Relaxed point defects in NaCuHfSe3 (Pnma)

Each is one defect in a periodic cell, named by the atoms that it adds and removes. Nearby atoms may have rearranged, and its site needn't be the most stable one. Unless it was free, the lattice is the bulk crystal's, which may come from another functional.

Hf in place of one Na atom (Cu12Hf13Na11Se36, charge +3), relaxed in r2SCAN:
72
Lattice="0 0 -10.2714 0 -11.4845 0 -13.5839 0 0" pbc="T T T"
Na -3.798 -10.527 -9.781
Na -3.778 -6.699 -9.836
Na -3.781 -2.867 -9.837
Se -1.318 -8.595 -9.637
Se -1.31 -4.782 -9.585
Se -1.322 -0.975 -9.638
Cu -6.789 -4.785 -9.362
Cu -6.797 -8.605 -9.331
Cu -6.793 -0.962 -9.332
Se -8.305 -10.526 -9.038
Se -8.31 -6.694 -9.027
Se -8.307 -2.871 -9.026
Hf -13.459 -10.529 -8.473
Hf -13.376 -6.659 -8.454
Hf -13.374 -2.909 -8.448
Se -11.645 -4.787 -7.778
Se -11.585 -8.76 -7.66
Se -5.041 -4.785 -7.677
Se -11.59 -0.812 -7.656
Se -5.06 -8.611 -7.645
Se -5.057 -0.958 -7.645
Hf -6.75 -10.532 -6.974
Hf -6.744 -6.681 -6.99
Hf -6.739 -2.901 -6.991
Se -1.39 -10.531 -6.377
Se -1.278 -6.732 -6.346
Se -1.281 -2.852 -6.344
Cu -13.377 -8.659 -6.054
Cu -13.359 -4.793 -6.07
Cu -13.385 -0.921 -6.052
Se -8.437 -8.742 -5.757
Se -8.224 -4.786 -5.794
Se -8.441 -0.829 -5.756
Hf -10.69 -10.526 -5.666
Na -10.452 -6.611 -5.599
Na -10.452 -2.959 -5.601
Na -3.186 -8.62 -4.687
Na -3.179 -4.783 -4.67
Na -3.187 -0.952 -4.687
Se -5.514 -10.524 -4.487
Se -5.529 -6.736 -4.511
Se -5.53 -2.828 -4.51
Cu -13.538 -10.53 -4.288
Cu -13.521 -6.706 -4.236
Cu -13.522 -2.865 -4.233
Se -11.919 -8.696 -3.975
Se -11.92 -0.873 -3.974
Se -12.039 -4.781 -3.882
Hf -7.007 -8.622 -3.275
Hf -6.998 -4.781 -3.302
Hf -7.011 -0.937 -3.276
Se -8.749 -10.526 -2.594
Se -1.678 -10.527 -2.605
Se -8.706 -6.694 -2.609
Se -1.692 -6.723 -2.574
Se -8.707 -2.875 -2.607
Se -1.689 -2.848 -2.57
Hf -0.032 -8.627 -1.763
Hf -0.033 -4.792 -1.828
Hf -0.03 -0.948 -1.762
Se -5.459 -8.62 -1.214
Se -5.432 -4.785 -1.232
Se -5.46 -0.948 -1.217
Cu -6.986 -10.527 -0.9
Cu -6.966 -6.692 -0.92
Cu -6.965 -2.876 -0.92
Se -12.11 -10.529 -0.633
Se -12.099 -6.727 -0.637
Se -12.102 -2.853 -0.633
Na -9.796 -8.608 -0.492
Na -9.823 -4.785 -0.509
Na -9.797 -0.965 -0.492

Hf in place of one Cu atom (Cu11Hf13Na12Se36, charge +3), relaxed in r2SCAN:
72
Lattice="0 0 -10.2714 0 -11.4845 0 -13.5839 0 0" pbc="T T T"
Na -3.896 -10.523 -9.825
Na -3.895 -6.706 -9.822
Na -3.918 -2.872 -9.819
Se -1.429 -8.615 -9.566
Se -1.455 -4.726 -9.6
Se -1.459 -1.018 -9.601
Cu -6.685 -8.615 -9.352
Cu -6.681 -4.786 -9.358
Cu -6.681 -0.957 -9.358
Se -8.207 -10.531 -9.037
Se -8.206 -6.695 -9.038
Se -8.197 -2.871 -9.035
Hf -13.427 -10.724 -8.766
Hf -13.426 -6.508 -8.758
Hf -13.388 -2.87 -8.409
Se -11.793 -8.615 -7.783
Se -11.701 -4.802 -7.775
Se -11.702 -0.944 -7.77
Se -4.925 -8.615 -7.67
Se -4.918 -4.792 -7.679
Se -4.918 -0.952 -7.679
Hf -6.639 -10.533 -6.976
Hf -6.639 -6.702 -6.977
Hf -6.624 -2.875 -6.979
Se -1.393 -10.616 -6.37
Se -1.396 -6.62 -6.375
Se -1.361 -2.878 -6.336
Hf -13.54 -8.618 -6.019
Cu -13.374 -4.741 -6.03
Cu -13.375 -1.014 -6.028
Se -8.175 -8.617 -5.823
Se -8.149 -4.777 -5.818
Se -8.15 -0.974 -5.818
Na -10.269 -10.597 -5.465
Na -10.269 -6.638 -5.46
Na -10.334 -2.876 -5.542
Na -3.252 -4.744 -4.679
Na -3.251 -0.996 -4.68
Se -5.444 -10.534 -4.486
Na -3.348 -8.613 -4.497
Se -5.444 -6.69 -4.486
Se -5.435 -2.87 -4.478
Cu -0.083 -2.876 -4.172
Cu -0.089 -10.674 -4.141
Cu -0.101 -6.563 -4.139
Se -12.229 -8.618 -3.858
Se -12.111 -4.767 -3.849
Se -12.106 -0.982 -3.849
Hf -6.968 -8.611 -3.331
Hf -6.96 -4.777 -3.321
Hf -6.96 -0.961 -3.321
Se -8.675 -10.531 -2.615
Se -8.674 -6.698 -2.615
Se -8.673 -2.873 -2.614
Se -1.864 -10.569 -2.52
Se -1.871 -6.656 -2.509
Se -1.837 -2.871 -2.509
Hf -0.12 -4.738 -1.806
Hf -0.119 -1.014 -1.809
Hf -0.327 -8.613 -1.708
Se -5.398 -8.616 -1.268
Se -5.39 -4.789 -1.263
Se -5.391 -0.956 -1.263
Cu -6.913 -10.53 -0.935
Cu -6.911 -6.698 -0.935
Cu -6.91 -2.872 -0.935
Se -12.143 -10.486 -0.732
Se -12.143 -6.745 -0.733
Se -12.18 -2.876 -0.632
Na -9.667 -8.613 -0.469
Na -9.735 -4.763 -0.471
Na -9.735 -0.981 -0.471

Hf in place of one Cu atom (Cu11Hf13Na12Se36, charge +1, atomic moments summing to 1.4 μB), loosely relaxed in r2SCAN:
72
Lattice="0 0 -10.2714 0 -11.4845 0 -13.5839 0 0" pbc="T T T"
Na -3.771 -10.545 -9.835
Na -3.775 -6.674 -9.834
Na -3.752 -2.873 -9.831
Se -1.45 -8.603 -9.591
Se -1.404 -4.764 -9.609
Se -1.402 -0.978 -9.608
Cu -6.682 -8.615 -9.354
Cu -6.681 -4.784 -9.357
Cu -6.684 -0.962 -9.357
Se -8.203 -10.532 -9.046
Se -8.201 -6.696 -9.047
Se -8.208 -2.873 -9.044
Hf -13.407 -10.57 -8.569
Hf -13.393 -6.661 -8.552
Hf -13.43 -2.883 -8.445
Se -11.598 -8.62 -7.855
Se -11.701 -4.779 -7.758
Se -4.931 -8.616 -7.676
Se -4.934 -4.787 -7.676
Se -11.72 -0.964 -7.749
Se -4.935 -0.962 -7.679
Hf -6.642 -10.535 -6.977
Hf -6.644 -6.706 -6.977
Hf -6.642 -2.878 -6.98
Se -1.481 -6.575 -6.36
Se -1.389 -2.877 -6.35
Se -1.501 -10.636 -6.349
Hf -13.563 -8.614 -6.169
Cu -13.401 -4.738 -6.044
Cu -13.43 -0.993 -6.046
Se -8.174 -8.619 -5.809
Se -8.159 -4.785 -5.809
Se -8.161 -0.971 -5.809
Na -10.373 -10.589 -5.571
Na -10.388 -6.656 -5.6
Na -10.442 -2.874 -5.593
Na -3.165 -4.743 -4.624
Na -3.169 -1.001 -4.609
Se -5.427 -10.536 -4.491
Se -5.426 -6.694 -4.49
Se -5.43 -2.874 -4.487
Na -3.242 -8.618 -4.438
Cu -0.149 -10.655 -4.167
Cu -0.136 -6.576 -4.172
Cu -0.082 -2.872 -4.184
Se -12.255 -8.621 -3.952
Se -12.131 -4.781 -3.866
Se -12.138 -0.963 -3.87
Hf -6.946 -8.613 -3.325
Hf -6.947 -4.785 -3.319
Hf -6.947 -0.96 -3.319
Se -8.656 -10.53 -2.612
Se -8.654 -6.706 -2.615
Se -8.656 -2.877 -2.614
Se -1.863 -10.544 -2.488
Se -1.859 -6.677 -2.496
Se -1.843 -2.873 -2.532
Hf -0.135 -4.763 -1.779
Hf -0.138 -0.993 -1.791
Hf -0.215 -8.608 -1.684
Se -5.375 -8.616 -1.258
Se -5.378 -4.786 -1.257
Se -5.379 -0.964 -1.256
Cu -6.897 -10.53 -0.938
Cu -6.896 -6.701 -0.939
Cu -6.902 -2.875 -0.936
Se -12.176 -10.511 -0.698
Se -12.162 -6.717 -0.709
Se -12.174 -2.868 -0.639
Na -9.822 -4.783 -0.454
Na -9.824 -0.963 -0.456
Na -9.807 -8.62 -0.433

Hf in place of one Cu atom (Cu11Hf13Na12Se36, charge +2, atomic moments summing to 0.7 μB), relaxed in r2SCAN:
72
Lattice="0 0 -10.2714 0 -11.4845 0 -13.5839 0 0" pbc="T T T"
Na -3.822 -10.523 -9.846
Na -3.823 -6.706 -9.845
Na -3.868 -2.871 -9.836
Se -1.483 -4.713 -9.615
Se -1.483 -1.023 -9.616
Se -1.408 -8.613 -9.539
Cu -6.684 -8.615 -9.36
Cu -6.68 -4.788 -9.365
Cu -6.68 -0.957 -9.365
Se -8.207 -10.53 -9.047
Se -8.206 -6.698 -9.048
Se -8.196 -2.872 -9.045
Hf -13.41 -10.789 -8.728
Hf -13.421 -6.443 -8.725
Hf -13.406 -2.868 -8.45
Se -11.792 -8.613 -7.774
Se -4.931 -8.615 -7.68
Se -11.674 -4.789 -7.745
Se -4.924 -4.792 -7.684
Se -11.667 -0.961 -7.743
Se -4.924 -0.953 -7.684
Hf -6.641 -10.535 -6.983
Hf -6.641 -6.702 -6.984
Hf -6.63 -2.876 -6.984
Se -1.403 -10.624 -6.367
Se -1.41 -6.613 -6.365
Se -1.363 -2.876 -6.334
Hf -13.549 -8.617 -6.038
Cu -13.373 -4.736 -6.028
Cu -13.371 -1.018 -6.032
Se -8.178 -8.617 -5.826
Se -8.152 -4.779 -5.817
Se -8.153 -0.973 -5.818
Na -10.4 -2.879 -5.603
Na -10.32 -10.591 -5.505
Na -10.321 -6.64 -5.502
Na -3.203 -4.732 -4.654
Na -3.203 -1.011 -4.653
Se -5.438 -10.536 -4.496
Se -5.439 -6.69 -4.496
Se -5.432 -2.871 -4.487
Na -3.321 -8.613 -4.399
Cu -0.086 -2.873 -4.175
Cu -0.101 -10.68 -4.147
Cu -0.11 -6.56 -4.136
Se -12.252 -8.615 -3.866
Se -12.117 -4.77 -3.843
Se -12.11 -0.977 -3.845
Hf -6.964 -8.612 -3.338
Hf -6.955 -4.778 -3.326
Hf -6.956 -0.962 -3.326
Se -8.669 -10.531 -2.621
Se -8.669 -6.7 -2.621
Se -8.666 -2.874 -2.618
Se -1.864 -10.561 -2.515
Se -1.875 -6.662 -2.503
Se -1.843 -2.87 -2.516
Hf -0.127 -4.736 -1.789
Hf -0.123 -1.013 -1.792
Hf -0.322 -8.61 -1.65
Se -5.392 -8.617 -1.273
Se -5.387 -4.792 -1.266
Se -5.387 -0.955 -1.266
Cu -6.909 -10.53 -0.942
Cu -6.908 -6.701 -0.943
Cu -6.905 -2.873 -0.942
Se -12.143 -10.498 -0.715
Se -12.143 -6.732 -0.717
Se -12.163 -2.876 -0.641
Na -9.719 -8.615 -0.463
Na -9.777 -4.768 -0.456
Na -9.777 -0.977 -0.456

One Na vacancy (Cu24Hf24Na23Se72, charge -1), relaxed in r2SCAN:
143
Lattice="0 11.4845 10.2714 0 11.4845 -10.2714 -13.5839 0 10.2714" pbc="T T T"
Se -1.431 8.613 -6.364
Se -1.423 12.439 -6.366
Na -3.075 10.519 -4.675
Na -3.076 14.341 -4.674
Se -5.408 12.44 -4.485
Cu -0.093 4.79 -4.21
Cu -0.103 8.624 -4.2
Cu -0.101 12.438 -4.207
Cu -0.102 16.255 -4.2
Hf -6.927 10.529 -3.309
Se -8.639 12.441 -2.6
Se -1.841 4.782 -2.531
Se -1.856 8.607 -2.522
Se -1.858 12.439 -2.525
Se -1.856 16.271 -2.523
Hf -0.129 2.871 -1.819
Hf -0.133 6.705 -1.824
Hf -0.131 10.529 -1.845
Hf -0.131 14.35 -1.846
Hf -0.134 18.175 -1.823
Se -5.372 6.702 -1.233
Se -5.371 10.528 -1.237
Se -5.37 14.356 -1.236
Cu -6.893 8.614 -0.919
Cu -6.894 12.442 -0.918
Na -9.888 10.524 -0.427
Na -3.707 4.792 0.453
Na -3.707 8.623 0.454
Na -3.703 12.446 0.454
Na -3.705 16.27 0.463
Na -3.707 20.108 0.452
Se -1.393 2.866 0.651
Se -1.392 6.698 0.656
Se -1.39 10.526 0.657
Se -1.389 14.357 0.657
Se -1.393 18.186 0.656
Se -1.394 22.02 0.651
Cu -6.695 6.698 0.926
Cu -6.696 10.529 0.923
Cu -6.694 14.355 0.924
Cu -6.695 18.185 0.925
Se -8.214 8.612 1.238
Se -8.218 12.441 1.229
Se -8.213 16.269 1.238
Hf -13.43 12.442 1.852
Se -11.753 10.52 2.529
Se -11.752 14.362 2.53
Se -4.956 2.872 2.606
Se -4.953 6.703 2.607
Se -4.948 10.538 2.6
Se -4.947 14.346 2.601
Se -4.953 18.18 2.607
Hf -6.662 4.795 3.311
Hf -6.664 8.64 3.326
Hf -6.695 12.441 3.328
Hf -6.665 16.24 3.326
Hf -6.664 20.086 3.31
Se -1.43 4.779 3.907
Se -1.425 8.609 3.909
Se -1.424 12.439 3.909
Se -1.424 16.269 3.908
Cu -13.491 6.706 4.22
Cu -13.48 10.526 4.219
Cu -13.476 14.351 4.221
Se -8.183 2.873 4.484
Se -8.183 6.704 4.483
Se -8.169 10.531 4.484
Se -8.17 14.352 4.485
Se -8.184 18.178 4.482
Na -10.506 4.805 4.672
Na -10.505 8.724 4.672
Na -10.505 16.176 4.683
Na -3.078 6.683 5.597
Na -3.08 10.515 5.596
Na -3.084 14.351 5.588
Na -3.079 18.178 5.594
Se -5.407 4.781 5.79
Se -5.392 8.604 5.798
Se -5.391 12.44 5.789
Se -5.392 16.276 5.798
Se -5.407 20.098 5.79
Cu -0.094 8.607 6.062
Cu -0.094 12.441 6.062
Se -12.161 6.709 6.371
Se -12.177 10.536 6.373
Se -12.176 14.344 6.373
Se -12.163 18.173 6.372
Hf -6.929 10.536 6.949
Hf -6.929 14.346 6.949
Hf -6.927 2.869 6.963
Hf -6.924 6.701 6.96
Hf -6.926 18.182 6.96
Se -8.636 4.783 7.672
Se -8.634 8.613 7.668
Se -1.842 8.612 7.741
Se -8.627 12.441 7.667
Se -1.84 12.44 7.74
Se -8.635 16.268 7.669
Se -8.638 20.098 7.672
Hf -0.13 10.525 8.453
Se -5.37 6.697 9.04
Se -5.367 10.525 9.034
Se -5.367 14.36 9.035
Cu -6.889 8.613 9.347
Cu -6.886 12.442 9.339
Cu -6.89 16.27 9.348
Cu -6.892 4.784 9.352
Se -12.198 0.955 9.624
Se -12.199 4.786 9.618
Se -12.198 8.612 9.623
Se -12.203 12.439 9.626
Se -12.198 16.265 9.623
Se -12.199 20.093 9.618
Na -9.887 2.867 9.843
Na -9.879 6.69 9.828
Na -9.884 10.532 9.797
Na -9.879 14.345 9.813
Na -9.879 18.175 9.828
Na -3.71 12.451 10.721
Cu -6.694 10.528 11.189
Cu -6.693 14.354 11.19
Se -8.218 8.613 11.504
Se -8.216 12.441 11.503
Se -8.217 16.268 11.506
Hf -13.454 4.763 12.106
Hf -13.458 8.606 12.098
Hf -13.461 12.44 12.096
Hf -13.46 16.275 12.097
Hf -13.456 20.119 12.104
Se -11.749 6.695 12.81
Se -11.746 10.526 12.806
Se -11.747 14.356 12.804
Se -11.75 18.187 12.808
Se -4.957 10.527 12.877
Hf -6.667 12.441 13.58
Cu -13.492 6.69 14.492
Cu -13.488 10.524 14.489
Cu -13.487 14.356 14.489
Se -8.184 10.527 14.754
Na -10.504 12.448 14.949
Na -10.503 8.604 14.963
Se -12.159 10.526 16.645
Se -12.158 14.358 16.644
